Relaxed crystal structures

Cd5Se4S (I-4m2), relaxed in r2SCAN:
{"group": "I-4m2", "cell": {"a": 4.303, "c": 30.369}, "sites": [["Cd", "2a", 0, 0, 0], ["Cd", "4e", 0, 0, 0.204], ["Cd", "4e", 0, 0, 0.3979], ["S", "2c", 0, 0.5, 0.25], ["Se", "4f", 0, 0.5, 0.051], ["Se", "4f", 0, 0.5, 0.6531]]}

Cd5TeSe4 (I-4m2), relaxed in r2SCAN:
{"group": "I-4m2", "cell": {"a": 4.406, "c": 30.96}, "sites": [["Cd", "2a", 0, 0, 0], ["Cd", "4e", 0, 0, 0.1939], ["Cd", "4e", 0, 0, 0.4033], ["Te", "2c", 0, 0.5, 0.25], ["Se", "4f", 0, 0.5, 0.0484], ["Se", "4f", 0, 0.5, 0.6452]]}

Zn5Se4S (I-4m2), relaxed in r2SCAN:
{"group": "I-4m2", "cell": {"a": 3.968, "c": 28.028}, "sites": [["Zn", "2a", 0, 0, 0], ["Zn", "4e", 0, 0, 0.2042], ["Zn", "4e", 0, 0, 0.3978], ["S", "2c", 0, 0.5, 0.25], ["Se", "4f", 0, 0.5, 0.0511], ["Se", "4f", 0, 0.5, 0.6531]]}

Hg5TeSe4 (I-4m2), relaxed in r2SCAN:
{"group": "I-4m2", "cell": {"a": 4.436, "c": 31.198}, "sites": [["Hg", "2a", 0, 0, 0], ["Hg", "4e", 0, 0, 0.1945], ["Hg", "4e", 0, 0, 0.4031], ["Te", "2c", 0, 0.5, 0.25], ["Se", "4f", 0, 0.5, 0.0485], ["Se", "4f", 0, 0.5, 0.6456]]}
